Relaxed structures from a DFT study of an O vacancy near the interface of Al2O3 on cation-terminated In0.5Ga0.5As(001)

They can include metastable forms and reference structures, such as a clean host or a free molecule. Learned potentials proposed many of the starting structures, and made any amorphous part.

A periodic cell (Al58As48Ga28H2In28O97, charge -1, net moment 1 μB), relaxed in r2SCAN:
261
Lattice="11.849 0 0 0 11.7451 0 0.4268 0.5867 31.418" pbc="T T T"
In 0.465 0.174 0.039
Ga 8.339 3.778 -0.002
O 7.925 10.658 0.129
Ga 2.675 3.359 0.284
In 6.354 5.796 0.262
In 11.365 6.621 0.325
In 6.158 0.122 0.418
Ga 2.922 9.22 0.904
Ga 8.979 9.322 0.888
As 7.542 1.972 1.626
As 10.061 4.78 1.637
As 4.214 4.886 1.649
As 1.644 1.731 1.851
As 1.481 7.561 1.866
As 7.459 7.662 1.863
As 10.533 10.871 1.883
As 4.417 10.736 2.009
In 11.795 3.303 3.037
In 5.814 3.342 3.088
Ga 8.97 0.501 3.165
Ga 2.966 6.184 3.293
Ga 8.84 6.205 3.269
In 11.881 9.217 3.342
Ga 2.974 0.433 3.408
In 5.953 9.131 3.385
As 10.259 1.936 4.703
As 1.557 4.696 4.67
As 7.461 4.716 4.687
As 10.252 7.682 4.72
As 7.617 10.696 4.671
As 4.393 1.888 4.769
As 4.279 7.696 4.777
As 1.659 10.628 4.818
In 11.843 0.404 6.146
In 5.996 0.363 6.168
Ga 2.955 3.3 6.175
Ga 8.867 3.323 6.171
In 5.931 6.218 6.174
In 11.875 6.215 6.155
Ga 8.918 9.187 6.153
Ga 2.988 9.167 6.267
As 10.268 4.759 7.642
As 7.547 7.708 7.629
As 10.283 10.64 7.634
As 1.618 1.823 7.655
As 7.567 1.825 7.675
As 4.335 4.75 7.65
As 1.612 7.672 7.675
As 4.391 10.644 7.668
Ga 8.934 0.342 9.111
Ga 3.001 0.353 9.101
In 5.953 3.296 9.112
In 11.865 3.285 9.113
Ga 2.993 6.208 9.108
Ga 8.922 6.238 9.083
In 5.961 9.152 9.128
In 11.859 9.159 9.106
As 4.371 1.81 10.58
As 10.307 1.786 10.6
As 1.622 4.764 10.577
As 7.578 4.769 10.571
As 4.381 7.637 10.584
As 10.298 7.657 10.589
As 1.626 10.62 10.563
As 7.585 10.603 10.587
In 6.018 0.369 12.029
Ga 2.996 3.292 12
Ga 8.954 3.296 12.017
Ga 2.972 9.102 11.972
Ga 8.929 9.105 12.038
In 11.903 0.317 12.083
In 6.01 6.213 12.086
In 11.902 6.21 12.09
As 4.376 10.556 13.357
As 1.638 1.87 13.491
As 7.61 1.865 13.499
As 4.388 4.707 13.493
As 10.292 10.536 13.511
As 10.338 4.694 13.557
As 7.635 7.641 13.59
As 1.646 7.697 13.559
Ga 3.059 0.319 14.743
Ga 8.979 0.349 14.896
Ga 3.036 6.17 14.935
In 5.97 9.193 14.894
In 5.949 3.244 15.006
In 11.923 3.27 15.105
Ga 9.001 6.112 15.071
In 11.789 9.037 15.07
As 1.61 10.732 16.205
As 4.509 1.492 16.319
As 7.468 10.793 16.312
As 4.499 7.601 16.374
As 10.379 1.623 16.496
As 7.636 4.574 16.527
As 1.776 4.741 16.494
As 10.385 7.463 16.687
Ga 2.905 9.085 17.4
Ga 8.768 9.133 17.493
Ga 3.093 2.93 17.613
In 6.411 6.475 17.789
In 0.437 0.507 18.009
Ga 8.894 2.86 17.997
O 1.551 8.016 18.153
In 6.114 0.413 18.271
In 0.51 6.204 18.317
O 7.39 8.185 18.384
O 1.659 2.128 18.572
O 7.908 1.497 18.901
O 4.375 3.333 18.927
H 9.65 3.759 19.012
O 2.844 10.035 19.089
O 8.789 10.165 19.126
O 3.432 6.023 19.505
O 4.369 0.697 19.573
Al 1.403 8.992 19.596
O 5.763 10.246 19.686
O 0.796 4.616 19.759
Al 4.636 4.833 19.777
O 6.123 5.829 19.783
Al 7.259 9.304 19.768
O 11.545 9.317 19.838
O 11.728 11.74 19.94
Al 1.213 2.948 20.066
Al 10.249 10.626 20.12
Al 4.086 10.785 20.141
O 11.847 6.941 20.465
Al 4.437 2.239 20.553
Al 8.09 1.45 20.72
O 11.528 2.482 20.799
O 6.343 2.177 20.858
O 2.33 8.311 20.946
Al 3.171 6.809 20.994
O 9.651 0.468 21.093
O 2.666 2.919 21.082
Al 0.539 5.499 21.244
O 7.26 8.195 21.189
Al 11.066 8.322 21.335
O 4.829 4.005 21.357
Al 6.267 6.696 21.359
O 9.647 9.529 21.415
O 8.639 3.071 21.475
Al 11.494 0.824 21.621
O 3.255 10.598 21.802
Al 10.365 3.264 21.93
Al 6.777 3.657 21.879
O 7.418 11.881 21.866
O 2.201 5.649 21.986
O 4.623 6.918 21.988
O 4.383 1.172 22.132
O 11.04 4.885 22.22
O 7.009 5.404 22.33
O 1.324 0.903 22.36
Al 3.141 4.062 22.435
O 9.964 7.362 22.466
Al 8.556 8.519 22.489
O 0.404 9.014 22.514
Al 2.22 9.226 22.481
Al 6.063 1.045 22.566
Al 9.054 11.432 22.774
Al 2.951 12.101 22.791
O 10.939 11.395 23.003
O 11.082 2.287 23.228
O 6.597 2.65 23.316
Al 10.364 5.996 23.484
O 1.669 3.725 23.594
O 2.936 8.066 23.641
O 4.231 4.729 23.687
O 8.599 9.919 23.664
Al 1.115 2.033 23.769
Al 3.86 6.529 23.807
O 7.667 7.626 23.812
Al 11.864 10.176 23.817
O 8.92 1.112 23.901
Al 7.392 5.918 24.014
O 1.84 10.285 24.082
O 9.046 5.101 24.204
O 2.883 1.28 24.321
O 6.26 12.145 24.317
Al 7.415 1.723 24.548
O 11.821 6.314 24.455
Al 1.25 5.059 24.747
O 5.318 6.755 24.762
Al 10.383 1.619 24.883
Al 2.448 8.934 25.117
Al 8.221 8.876 25.089
O 12.166 1.372 25.186
O 6.883 4.757 25.233
O 11.055 9.474 25.207
Al 5.112 4.682 25.253
O 2.698 5.895 25.263
O 6.4 9.476 25.367
O 9.515 7.49 25.562
Al 8.624 4.083 25.698
Al 11.453 7.706 25.734
Al 3.796 1.447 25.846
O 10.323 3.296 25.792
Al 6.158 11.173 25.804
O 4.71 3.025 25.942
Al 5.439 8.107 25.917
O 7.919 2.463 25.997
O 1.29 8.259 26.233
O 3.772 8.692 26.233
O 9.814 12.172 26.234
O 1.111 4.235 26.312
O 4.657 11.766 26.466
O 8.628 9.643 26.675
Al 10.327 10.438 26.664
Al 0.848 0.941 26.777
O 4.607 5.339 26.938
Al 2.686 5.045 27.039
O 12.185 11.064 26.976
O 2.486 1.428 27.071
Al 11.515 3.564 27.105
O 11.186 6.509 27.091
Al 9.423 6.618 27.091
O 6.598 7.449 27.127
O 8.764 5.007 27.238
O 7.038 11.973 27.161
Al 8.534 1.223 27.348
Al 2.658 8.016 27.62
Al 4.935 3.623 27.735
O 11.655 1.94 27.813
O 1.955 6.379 28
Al 7.641 8.83 28.04
O 10.862 9.36 28.149
O 3.188 3.742 28.188
Al 5.635 6.327 28.209
Al 5.505 12.002 28.323
O 5.01 2.021 28.415
O 6.043 9.714 28.417
O 8.651 2.605 28.474
O 6.309 4.614 28.543
Al 12.144 6.121 28.508
O 8.877 7.434 28.492
O 4.199 7.519 28.454
Al 0.466 10.249 28.508
Al 3.191 1.867 28.709
Al 8.028 4.163 28.657
O 11.801 4.389 28.7
O 2.049 9.431 28.693
O 9.379 12.027 28.802
O 3.796 11.815 29.077
Al 10.852 1.16 29.231
Al 10.006 8.463 29.463
Al 5.203 8.58 29.458
O 8.471 9.531 29.48
O 11.968 11.546 29.645
O 11.459 7.159 29.701
O 6.208 7.157 29.814
Al 3.038 10.465 29.788
Al 8.178 11.198 29.793
O 6.598 12.01 29.799
O 1.929 2.078 29.914
Al 0.719 3.402 30.031
O 11.256 2.276 30.546
O 4.194 9.379 30.628
H 4.244 3.37 30.801
O 1.501 4.609 31.041
O 10.409 8.812 31.193
O 2.195 10.84 31.278

A periodic cell (Al58As48Ga28H2In28O97, charge -1, net moment 1 μB), relaxed in r2SCAN:
261
Lattice="11.849 0 0 0 11.7451 0 0.4268 0.5867 31.418" pbc="T T T"
In 0.459 0.138 0.063
O 7.922 10.634 0.12
In 6.45 5.705 0.174
Ga 2.661 3.375 0.298
In 11.373 6.59 0.327
In 6.173 0.109 0.445
Ga 2.916 9.195 0.89
Ga 8.977 9.303 0.888
As 7.636 1.941 1.581
As 10.1 4.707 1.601
As 4.247 4.873 1.608
As 1.638 1.721 1.842
As 7.468 7.616 1.833
As 1.497 7.529 1.854
As 10.531 10.847 1.893
As 4.417 10.703 1.997
In 5.873 3.328 3.018
In 11.813 3.306 3.059
Ga 8.96 0.473 3.169
Ga 8.848 6.147 3.223
Ga 2.989 6.144 3.274
In 0.05 9.186 3.332
Ga 2.984 0.41 3.39
In 5.969 9.089 3.363
As 4.43 1.875 4.717
As 10.274 1.905 4.698
As 1.588 4.673 4.677
As 7.48 4.683 4.671
As 10.261 7.638 4.687
As 7.624 10.656 4.665
As 4.293 7.665 4.761
As 1.671 10.607 4.806
In 6.003 0.34 6.146
In 11.856 0.378 6.141
In 11.887 6.193 6.143
Ga 8.933 9.147 6.134
Ga 2.994 3.272 6.156
Ga 8.885 3.291 6.162
In 5.949 6.19 6.156
Ga 3.003 9.141 6.251
As 1.642 1.801 7.638
As 4.356 4.727 7.642
As 10.28 4.737 7.633
As 7.56 7.68 7.618
As 10.293 10.609 7.62
As 7.574 1.799 7.662
As 1.624 7.652 7.664
As 4.402 10.623 7.654
Ga 3.013 0.332 9.091
Ga 8.944 0.317 9.097
In 5.968 3.272 9.106
In 11.884 3.264 9.097
Ga 3.006 6.187 9.095
Ga 8.935 6.214 9.076
In 5.975 9.132 9.112
In 11.871 9.137 9.098
As 4.379 1.792 10.574
As 10.317 1.768 10.584
As 1.632 4.746 10.569
As 7.588 4.75 10.566
As 4.391 7.622 10.574
As 10.307 7.638 10.583
As 1.635 10.603 10.555
As 7.592 10.584 10.579
In 6.026 0.352 12.023
Ga 3.004 3.275 11.994
Ga 8.966 3.278 12.008
Ga 2.982 9.087 11.965
Ga 8.937 9.089 12.031
In 11.91 0.302 12.074
In 6.017 6.198 12.078
In 11.911 6.193 12.084
As 4.381 10.544 13.356
As 1.642 1.858 13.487
As 7.617 1.852 13.493
As 4.393 4.695 13.489
As 10.297 10.525 13.506
As 10.344 4.681 13.553
As 7.638 7.628 13.585
As 1.651 7.685 13.553
Ga 3.062 0.308 14.742
Ga 8.982 0.337 14.892
Ga 3.04 6.16 14.932
In 5.975 9.181 14.893
In 5.955 3.233 15.001
In 11.926 3.257 15.104
Ga 9.005 6.101 15.066
In 11.795 9.029 15.065
As 1.609 10.728 16.208
As 4.506 1.491 16.321
As 7.467 10.789 16.31
As 4.497 7.594 16.376
As 10.376 1.614 16.497
As 7.636 4.568 16.527
As 1.774 4.737 16.492
As 10.383 7.46 16.683
Ga 2.903 9.08 17.402
Ga 8.768 9.133 17.495
Ga 3.088 2.93 17.615
In 6.413 6.472 17.79
In 0.434 0.506 18.017
Ga 8.89 2.853 17.997
O 1.545 8.016 18.155
In 6.107 0.413 18.271
In 0.502 6.206 18.31
O 7.39 8.184 18.387
O 1.652 2.132 18.576
O 7.894 1.501 18.909
O 4.366 3.338 18.931
H 9.649 3.75 19.012
O 2.839 10.034 19.091
O 8.784 10.17 19.127
O 3.422 6.03 19.51
O 4.362 0.703 19.58
Al 1.394 8.993 19.596
O 5.757 10.251 19.683
O 0.786 4.628 19.76
Al 4.626 4.84 19.779
O 6.114 5.836 19.785
Al 7.253 9.308 19.765
O 11.539 9.33 19.842
O 11.715 11.755 19.95
Al 1.203 2.958 20.066
Al 10.24 10.639 20.126
Al 4.078 10.79 20.142
O 11.838 6.954 20.471
Al 4.423 2.245 20.559
Al 8.075 1.461 20.728
O 11.517 2.496 20.799
O 6.329 2.188 20.87
Al 3.162 6.816 20.999
O 2.317 8.318 20.95
O 9.636 0.481 21.103
O 2.654 2.93 21.085
Al 0.529 5.51 21.246
O 7.252 8.205 21.191
Al 11.057 8.335 21.34
O 4.816 4.016 21.362
Al 6.257 6.707 21.359
O 9.639 9.542 21.42
O 8.626 3.084 21.482
Al 11.481 0.843 21.632
O 3.248 10.607 21.803
Al 10.354 3.277 21.929
Al 6.763 3.67 21.887
O 7.402 11.895 21.88
O 2.191 5.659 21.991
O 4.614 6.93 21.992
O 4.365 1.184 22.143
O 11.03 4.896 22.223
O 6.996 5.418 22.335
O 1.313 0.911 22.37
Al 3.133 4.072 22.438
O 9.953 7.376 22.469
Al 8.546 8.534 22.494
O 0.393 9.033 22.524
Al 2.21 9.238 22.479
Al 6.046 1.06 22.576
Al 9.037 11.452 22.784
Al 2.938 12.102 22.805
O 10.921 11.415 23.019
O 11.074 2.288 23.221
O 6.58 2.666 23.328
Al 10.357 6.012 23.485
O 1.663 3.734 23.601
O 2.927 8.08 23.643
O 4.223 4.742 23.692
O 8.59 9.935 23.67
Al 1.111 2.041 23.78
Al 3.855 6.544 23.81
O 7.65 7.647 23.816
Al 11.856 10.2 23.824
O 8.896 1.136 23.91
Al 7.379 5.937 24.016
O 1.838 10.311 24.076
O 9.033 5.122 24.201
O 2.868 1.29 24.335
O 6.232 12.164 24.332
O 11.822 6.331 24.447
Al 7.389 1.74 24.565
Al 1.25 5.075 24.748
O 5.304 6.771 24.776
Al 10.375 1.627 24.871
Al 8.209 8.896 25.095
Al 2.447 8.963 25.111
O 12.155 1.386 25.198
O 6.874 4.769 25.233
O 11.062 9.506 25.227
Al 5.101 4.69 25.259
O 2.699 5.904 25.274
O 6.389 9.497 25.377
O 9.516 7.51 25.544
Al 8.613 4.093 25.684
Al 11.456 7.731 25.718
O 10.311 3.308 25.758
Al 6.121 11.188 25.816
Al 3.765 1.465 25.867
Al 5.429 8.127 25.928
O 7.894 2.478 26.021
O 4.693 3.035 25.956
O 1.291 8.281 26.221
O 3.767 8.738 26.232
O 9.802 12.178 26.223
O 1.099 4.257 26.314
O 4.623 11.783 26.492
O 8.628 9.649 26.688
Al 10.325 10.454 26.693
Al 0.811 0.985 26.809
Al 2.679 5.07 27.05
O 4.613 5.341 26.955
O 12.154 11.113 27.038
O 2.455 1.464 27.094
Al 11.481 3.607 27.088
O 11.189 6.544 27.073
Al 9.425 6.627 27.068
O 6.612 7.451 27.107
O 8.798 5.001 27.225
O 7.003 11.999 27.162
Al 8.522 1.202 27.322
Al 2.64 8.059 27.617
Al 4.935 3.633 27.747
O 11.611 1.996 27.825
O 1.953 6.414 27.999
Al 7.643 8.814 28.042
O 3.178 3.77 28.211
Al 5.661 6.321 28.192
O 10.849 9.401 28.201
Al 5.473 12.037 28.339
O 4.979 2.042 28.44
O 8.835 2.588 28.445
O 4.199 7.542 28.42
O 6.051 9.712 28.415
O 6.369 4.586 28.513
Al 12.141 6.165 28.489
O 8.887 7.428 28.478
Al 0.41 10.345 28.597
Al 3.143 1.91 28.74
Al 8.109 4.137 28.664
O 11.787 4.442 28.678
O 2.003 9.481 28.7
O 9.313 11.99 28.78
O 3.759 11.856 29.109
Al 10.676 1.306 29.211
Al 5.204 8.573 29.444
Al 10.002 8.452 29.478
O 8.446 9.489 29.508
O 11.451 7.164 29.703
O 11.833 11.687 29.697
O 6.207 7.145 29.777
Al 3.04 10.466 29.781
Al 8.132 11.157 29.789
O 6.573 12.011 29.81
O 1.794 2.093 29.897
Al 0.67 3.472 30.025
O 11.002 2.535 30.527
O 4.192 9.378 30.609
H 4.159 3.323 30.767
O 1.483 4.636 31.048
Ga 9.352 3.855 31.108
O 10.427 8.806 31.201
O 2.164 10.809 31.26

A periodic cell (Al58As48Ga28H2In28O97, charge -2), relaxed in r2SCAN:
261
Lattice="11.849 0 0 0 11.7451 0 0.4268 0.5867 31.418" pbc="T T T"
In 0.54 0.005 0.066
O 7.895 10.585 0.116
Ga 2.634 3.297 0.319
In 11.382 6.581 0.354
In 6.148 0.05 0.461
In 5.225 6.838 0.574
Ga 3.259 8.83 0.742
Ga 8.945 9.261 0.906
As 7.661 1.88 1.554
As 10.11 4.663 1.589
As 4.188 4.699 1.732
As 1.499 7.516 1.84
As 1.61 1.649 1.851
As 7.482 7.541 1.864
As 10.518 10.806 1.886
As 4.381 10.633 1.959
In 5.94 3.246 3.03
In 11.793 3.25 3.055
Ga 8.957 0.427 3.172
Ga 8.863 6.074 3.224
Ga 2.883 6.049 3.285
In 0.056 9.145 3.302
In 5.988 9.081 3.348
Ga 3.007 0.357 3.363
As 4.429 1.832 4.723
As 10.261 1.859 4.71
As 1.53 4.604 4.726
As 7.484 4.642 4.692
As 4.268 7.619 4.714
As 10.26 7.607 4.689
As 7.617 10.63 4.693
As 1.671 10.567 4.792
In 11.859 0.329 6.13
In 5.92 6.168 6.128
Ga 8.925 9.104 6.133
In 5.986 0.301 6.159
Ga 2.99 3.223 6.161
Ga 8.879 3.247 6.177
In 11.858 6.163 6.162
Ga 3.001 9.089 6.222
As 1.634 1.753 7.647
As 4.348 4.697 7.642
As 7.543 7.636 7.617
As 10.287 10.572 7.624
As 7.562 1.758 7.678
As 10.263 4.698 7.655
As 1.621 7.614 7.666
As 4.385 10.573 7.657
Ga 3.003 0.284 9.092
Ga 8.939 0.279 9.1
In 5.957 3.243 9.104
In 11.879 3.224 9.097
Ga 3.002 6.155 9.095
Ga 8.913 6.178 9.081
In 5.963 9.09 9.109
In 11.867 9.1 9.092
As 10.308 1.736 10.594
As 4.369 1.757 10.574
As 1.624 4.713 10.571
As 7.573 4.715 10.579
As 4.38 7.59 10.588
As 10.296 7.606 10.584
As 7.581 10.546 10.581
As 1.623 10.563 10.566
In 6.018 0.321 12.02
Ga 2.996 3.243 11.991
Ga 8.957 3.247 12.012
Ga 2.972 9.055 11.973
Ga 8.928 9.058 12.03
In 11.902 0.269 12.075
In 6.006 6.167 12.084
In 11.901 6.161 12.081
As 4.371 10.518 13.362
As 1.632 1.829 13.488
As 7.608 1.822 13.499
As 4.382 4.663 13.493
As 10.285 10.496 13.509
As 10.334 4.652 13.561
As 7.63 7.599 13.588
As 1.64 7.652 13.561
Ga 3.052 0.286 14.745
Ga 8.976 0.31 14.897
Ga 3.031 6.127 14.934
In 5.97 9.155 14.892
In 5.947 3.206 15.002
In 11.918 3.226 15.107
Ga 8.991 6.074 15.069
In 11.783 9.002 15.065
As 1.59 10.711 16.206
As 4.494 1.472 16.328
As 7.454 10.769 16.312
As 4.493 7.566 16.372
As 10.367 1.589 16.51
As 7.621 4.546 16.534
As 1.769 4.704 16.496
As 10.366 7.437 16.683
Ga 2.895 9.058 17.38
Ga 8.756 9.116 17.494
Ga 3.087 2.909 17.636
In 6.398 6.449 17.806
In 0.43 0.487 18.034
Ga 8.875 2.836 18.001
O 1.535 7.987 18.123
In 6.092 0.401 18.272
In 0.481 6.18 18.292
O 7.375 8.167 18.384
O 1.658 2.103 18.601
O 7.871 1.491 18.913
O 4.36 3.322 18.955
H 9.636 3.733 19.014
O 2.825 10.014 19.067
O 8.767 10.158 19.125
O 3.449 6.028 19.528
O 4.345 0.693 19.581
Al 1.375 8.967 19.56
O 0.802 4.61 19.746
O 5.742 10.239 19.67
Al 4.632 4.821 19.803
O 6.121 5.816 19.806
Al 7.238 9.295 19.759
O 11.52 9.31 19.805
O 11.706 11.735 19.967
Al 1.208 2.943 20.084
Al 10.224 10.629 20.126
Al 4.059 10.777 20.124
O 11.82 6.931 20.439
Al 4.408 2.222 20.587
Al 8.051 1.448 20.734
O 11.501 2.489 20.784
O 6.31 2.173 20.882
O 2.298 8.292 20.913
Al 3.178 6.812 21.017
O 9.61 0.469 21.093
O 2.654 2.935 21.113
Al 0.54 5.501 21.225
O 7.25 8.194 21.182
Al 11.037 8.309 21.305
O 4.815 4.007 21.393
Al 6.26 6.699 21.38
O 9.635 9.514 21.407
O 8.611 3.069 21.484
Al 11.462 0.846 21.635
O 3.222 10.591 21.763
Al 10.342 3.273 21.919
Al 6.75 3.645 21.904
O 7.381 11.881 21.889
O 2.187 5.654 21.98
O 4.625 6.957 22.019
O 4.35 1.139 22.156
O 11.043 4.884 22.197
O 7.008 5.393 22.332
O 1.301 0.921 22.362
Al 2.178 9.231 22.418
Al 3.146 4.098 22.466
O 9.947 7.351 22.456
Al 8.542 8.518 22.487
O 0.367 9.02 22.482
Al 6.027 1.031 22.61
Al 9.002 11.451 22.796
Al 2.904 12.059 22.821
O 10.886 11.416 23.002
O 11.067 2.283 23.206
O 6.566 2.642 23.346
Al 10.388 5.992 23.468
O 1.682 3.744 23.631
O 2.867 8.092 23.609
O 4.231 4.812 23.711
O 8.557 9.913 23.66
Al 1.125 2.047 23.779
O 7.624 7.614 23.787
Al 11.82 10.193 23.77
O 8.881 1.137 23.919
Al 3.858 6.61 23.879
Al 7.469 5.898 23.988
O 1.804 10.377 23.97
O 9.078 5.07 24.172
O 2.868 1.288 24.335
O 11.841 6.316 24.431
O 6.232 12.132 24.354
Al 7.371 1.725 24.601
Al 1.271 5.078 24.788
Al 10.379 1.63 24.865
O 5.201 6.838 24.958
Al 2.4 9.059 25.028
Al 8.125 8.864 25.086
O 12.159 1.39 25.186
O 6.899 4.806 25.228
O 11.066 9.497 25.186
Al 5.115 4.777 25.291
O 2.708 5.918 25.335
O 6.357 9.453 25.43
O 9.52 7.467 25.512
Al 8.644 4.085 25.692
Al 11.447 7.722 25.679
O 10.338 3.303 25.751
Al 3.771 1.5 25.865
O 4.706 3.066 25.949
Al 6.111 11.153 25.853
O 7.907 2.489 26.036
O 1.281 8.288 26.128
O 3.688 9.042 26.135
Al 5.314 8.173 26.193
O 9.813 12.174 26.208
O 1.11 4.282 26.355
O 4.642 11.841 26.519
O 8.668 9.634 26.637
Al 10.339 10.445 26.656
Al 0.815 1.004 26.804
O 4.68 5.314 27.024
O 12.143 11.128 27.009
O 2.455 1.506 27.084
Al 11.486 3.625 27.109
Al 2.712 5.11 27.097
Al 9.454 6.617 27.062
O 11.227 6.57 27.067
O 6.774 7.397 27.111
O 8.877 4.974 27.232
O 7.015 12.027 27.151
Al 8.55 1.179 27.315
Al 2.599 8.166 27.479
O 11.631 2.011 27.832
Al 4.97 3.632 27.751
O 4.348 7.665 27.914
O 2.008 6.499 28.023
Al 7.742 8.794 27.992
O 3.197 3.79 28.233
Al 5.844 6.24 28.172
O 10.84 9.412 28.19
O 6.144 9.703 28.219
Al 5.462 12.087 28.327
O 8.99 2.558 28.422
O 4.992 2.07 28.472
O 6.487 4.521 28.489
Al 12.182 6.201 28.493
O 8.955 7.408 28.487
O 1.961 9.522 28.619
Al 12.227 10.379 28.581
Al 3.135 1.941 28.748
Al 8.225 4.099 28.701
O 11.815 4.473 28.694
O 9.301 11.965 28.785
O 3.726 11.908 29.09
Al 10.623 1.36 29.198
Al 5.215 8.586 29.16
Al 10.033 8.444 29.494
O 8.451 9.463 29.495
O 11.495 7.189 29.716
Al 2.985 10.507 29.726
O 11.82 11.716 29.689
O 5.989 7.112 29.77
Al 8.118 11.124 29.784
O 6.546 11.957 29.8
O 1.783 2.094 29.909
Al 0.663 3.47 30.045
O 4.174 9.368 30.263
O 10.962 2.584 30.526
H 4.147 3.274 30.788
Ga 9.401 3.822 31.089
O 1.486 4.619 31.074
O 10.419 8.789 31.219
O 2.237 10.687 31.282
